Relaxed structures: LaScB2O6

In LaScB2O6, one La atom in 4 was replaced by Sr, Y or Ba. All runs used one cell of 40 atoms, in which the atoms and the lattice relaxed.

LaScB2O6 (R-3), relaxed in r2SCAN:
{"group": "R-3", "cell": {"a": 4.978, "c": 16.523}, "sites": [["B", "6c", 0, 0, 0.2413], ["La", "3a", 0, 0, 0], ["O", "18f", 0.0379, 0.4145, 0.9101], ["Sc", "3b", 0, 0, 0.5]]}

LaScB2O6 (R-3), relaxed in PBEsol:
{"group": "R-3", "cell": {"a": 4.961, "c": 16.419}, "sites": [["B", "6c", 0, 0, 0.2414], ["La", "3a", 0, 0, 0], ["O", "18f", 0.0369, 0.6253, 0.9102], ["Sc", "3b", 0, 0, 0.5]]}

LaScB2O6 (R-3), relaxed in r2SCAN+D3(BJ)-ATM:
{"group": "R-3", "cell": {"a": 4.972, "c": 16.46}, "sites": [["B", "6c", 0, 0, 0.2414], ["La", "3a", 0, 0, 0], ["O", "18f", 0.0377, 0.6232, 0.9102], ["Sc", "3b", 0, 0, 0.5]]}

LaScB2O6 (R-3), relaxed in HSE06:
{"group": "R-3", "cell": {"a": 4.963, "c": 16.599}, "sites": [["B", "6c", 0, 0, 0.2411], ["La", "3a", 0, 0, 0], ["O", "18f", 0.0384, 0.6252, 0.91], ["Sc", "3b", 0, 0, 0.5]]}

LaScB2O6 (R-3), relaxed in HISS:
{"group": "R-3", "cell": {"a": 4.955, "c": 16.535}, "sites": [["B", "6c", 0, 0, 0.2411], ["La", "3a", 0, 0, 0], ["O", "18f", 0.0387, 0.6243, 0.9099], ["Sc", "3b", 0, 0, 0.5]]}

Sr substituting for La in LaScB2O6 (R-3), 1 in 4, spin-polarized, relaxed in r2SCAN:
{"group": "R-3", "cell": {"a": 9.973, "c": 16.573}, "sites": [["B", "6c", 0, 0, 0.2416], ["B", "18f", 0.0012, 0.5011, 0.2408], ["La", "9e", 0, 0.5, 0], ["O", "18f", 0.0197, 0.646, 0.7569], ["O", "18f", 0.02, 0.2117, 0.0924], ["O", "18f", 0.0221, 0.1477, 0.756], ["O", "18f", 0.04, 0.8563, 0.5772], ["Sc", "3b", 0, 0, 0.5], ["Sc", "9d", 0, 0.5, 0.5], ["Sr", "3a", 0, 0, 0]]}

Sr substituting for La in LaScB2O6 (R-3), 1 in 4, spin-polarized, relaxed in PBEsol:
{"group": "R-3", "cell": {"a": 9.938, "c": 16.478}, "sites": [["B", "6c", 0, 0, 0.2417], ["B", "18f", 0.0013, 0.5011, 0.2409], ["La", "9e", 0, 0.5, 0], ["O", "18f", 0.0187, 0.6466, 0.7567], ["O", "18f", 0.0194, 0.2102, 0.0924], ["O", "18f", 0.021, 0.1481, 0.7559], ["O", "18f", 0.0384, 0.8553, 0.5774], ["Sc", "3b", 0, 0, 0.5], ["Sc", "9d", 0, 0.5, 0.5], ["Sr", "3a", 0, 0, 0]]}

Sr substituting for La in LaScB2O6 (R-3), 1 in 4, spin-polarized, relaxed in r2SCAN+D3(BJ)-ATM:
{"group": "R-3", "cell": {"a": 9.961, "c": 16.506}, "sites": [["B", "6c", 0, 0, 0.2417], ["B", "18f", 0.0012, 0.501, 0.2409], ["La", "9e", 0, 0.5, 0], ["O", "18f", 0.0198, 0.2115, 0.0922], ["O", "18f", 0.0199, 0.6462, 0.7568], ["O", "18f", 0.0222, 0.1478, 0.756], ["O", "18f", 0.04, 0.8564, 0.5773], ["Sc", "3b", 0, 0, 0.5], ["Sc", "9d", 0, 0.5, 0.5], ["Sr", "3a", 0, 0, 0]]}

Y substituting for La in LaScB2O6 (R-3), 1 in 4, relaxed in r2SCAN:
{"group": "R-3", "cell": {"a": 9.898, "c": 16.407}, "sites": [["B", "6c", 0, 0, 0.2409], ["B", "18f", 0.0037, 0.5027, 0.7574], ["La", "9e", 0, 0.5, 0], ["O", "18f", 0.0182, 0.7038, 0.0919], ["O", "18f", 0.019, 0.1994, 0.0848], ["O", "18f", 0.022, 0.1483, 0.7567], ["O", "18f", 0.0408, 0.8517, 0.5763], ["Sc", "3b", 0, 0, 0.5], ["Sc", "9d", 0, 0.5, 0.5], ["Y", "3a", 0, 0, 0]]}

Y substituting for La in LaScB2O6 (R-3), 1 in 4, relaxed in PBEsol:
{"group": "R-3", "cell": {"a": 9.869, "c": 16.302}, "sites": [["B", "6c", 0, 0, 0.2409], ["B", "18f", 0.0037, 0.5026, 0.7573], ["La", "9e", 0, 0.5, 0], ["O", "18f", 0.0177, 0.7027, 0.0915], ["O", "18f", 0.0183, 0.1982, 0.0848], ["O", "18f", 0.021, 0.1488, 0.7566], ["O", "18f", 0.0395, 0.8509, 0.5764], ["Sc", "3b", 0, 0, 0.5], ["Sc", "9d", 0, 0.5, 0.5], ["Y", "3a", 0, 0, 0]]}

Y substituting for La in LaScB2O6 (R-3), 1 in 4, relaxed in r2SCAN+D3(BJ)-ATM:
{"group": "R-3", "cell": {"a": 9.886, "c": 16.346}, "sites": [["B", "6c", 0, 0, 0.241], ["B", "18f", 0.0038, 0.5027, 0.7574], ["La", "9e", 0, 0.5, 0], ["O", "18f", 0.0182, 0.7039, 0.0918], ["O", "18f", 0.0189, 0.1993, 0.0847], ["O", "18f", 0.0222, 0.1485, 0.7566], ["O", "18f", 0.0408, 0.8517, 0.5763], ["Sc", "3b", 0, 0, 0.5], ["Sc", "9d", 0, 0.5, 0.5], ["Y", "3a", 0, 0, 0]]}

Y substituting for La in LaScB2O6 (R-3), 1 in 4, relaxed in HSE06:
{"group": "R-3", "cell": {"a": 9.872, "c": 16.473}, "sites": [["B", "6c", 0, 0, 0.2406], ["B", "18f", 0.0037, 0.5029, 0.7575], ["La", "9e", 0, 0.5, 0], ["O", "18f", 0.0182, 0.7033, 0.0918], ["O", "18f", 0.0193, 0.1992, 0.0849], ["O", "18f", 0.0208, 0.1479, 0.757], ["O", "18f", 0.0406, 0.8513, 0.5764], ["Sc", "3b", 0, 0, 0.5], ["Sc", "9d", 0, 0.5, 0.5], ["Y", "3a", 0, 0, 0]]}

Y substituting for La in LaScB2O6 (R-3), 1 in 4, relaxed in HISS:
{"group": "R-3", "cell": {"a": 9.855, "c": 16.41}, "sites": [["B", "6c", 0, 0, 0.2406], ["B", "18f", 0.0037, 0.5029, 0.7575], ["La", "9e", 0, 0.5, 0], ["O", "18f", 0.0184, 0.7038, 0.0919], ["O", "18f", 0.0195, 0.1995, 0.085], ["O", "18f", 0.0214, 0.1479, 0.7569], ["O", "18f", 0.041, 0.8515, 0.5763], ["Sc", "3b", 0, 0, 0.5], ["Sc", "9d", 0, 0.5, 0.5], ["Y", "3a", 0, 0, 0]]}

Ba substituting for La in LaScB2O6 (R-3), 1 in 4, spin-polarized, relaxed in r2SCAN:
{"group": "R-3", "cell": {"a": 10.028, "c": 16.651}, "sites": [["B", "6c", 0, 0, 0.2417], ["B", "18f", 0.0046, 0.5023, 0.2403], ["Ba", "3a", 0, 0, 0], ["La", "9e", 0, 0.5, 0], ["O", "18f", 0.0207, 0.7095, 0.0885], ["O", "18f", 0.0211, 0.2196, 0.0961], ["O", "18f", 0.0218, 0.147, 0.7562], ["O", "18f", 0.0407, 0.8598, 0.578], ["Sc", "3b", 0, 0, 0.5], ["Sc", "9d", 0, 0.5, 0.5]]}

Ba substituting for La in LaScB2O6 (R-3), 1 in 4, spin-polarized, relaxed in PBEsol:
{"group": "R-3", "cell": {"a": 9.992, "c": 16.546}, "sites": [["B", "6c", 0, 0, 0.2419], ["B", "18f", 0.0046, 0.5024, 0.2404], ["Ba", "3a", 0, 0, 0], ["La", "9e", 0, 0.5, 0], ["O", "18f", 0.0201, 0.7078, 0.0884], ["O", "18f", 0.0206, 0.2179, 0.0959], ["O", "18f", 0.0208, 0.1475, 0.756], ["O", "18f", 0.039, 0.8587, 0.5782], ["Sc", "3b", 0, 0, 0.5], ["Sc", "9d", 0, 0.5, 0.5]]}

Ba substituting for La in LaScB2O6 (R-3), 1 in 4, spin-polarized, relaxed in r2SCAN+D3(BJ)-ATM:
{"group": "R-3", "cell": {"a": 10.017, "c": 16.577}, "sites": [["B", "6c", 0, 0, 0.2417], ["B", "18f", 0.0045, 0.5022, 0.2405], ["Ba", "3a", 0, 0, 0], ["La", "9e", 0, 0.5, 0], ["O", "18f", 0.0204, 0.7095, 0.0883], ["O", "18f", 0.021, 0.2197, 0.0959], ["O", "18f", 0.0217, 0.147, 0.7562], ["O", "18f", 0.0409, 0.8601, 0.5782], ["Sc", "3b", 0, 0, 0.5], ["Sc", "9d", 0, 0.5, 0.5]]}

Ba substituting for La in LaScB2O6 (R-3), 1 in 4, spin-polarized, relaxed in HISS:
{"group": "R-3", "cell": {"a": 9.979, "c": 16.672}, "sites": [["B", "6c", 0, 0, 0.2415], ["B", "18f", 0.0046, 0.5022, 0.2401], ["Ba", "3a", 0, 0, 0], ["La", "9e", 0, 0.5, 0], ["O", "18f", 0.021, 0.7091, 0.0889], ["O", "18f", 0.0212, 0.1467, 0.7564], ["O", "18f", 0.0214, 0.2193, 0.0959], ["O", "18f", 0.0405, 0.8591, 0.5777], ["Sc", "3b", 0, 0, 0.5], ["Sc", "9d", 0, 0.5, 0.5]]}
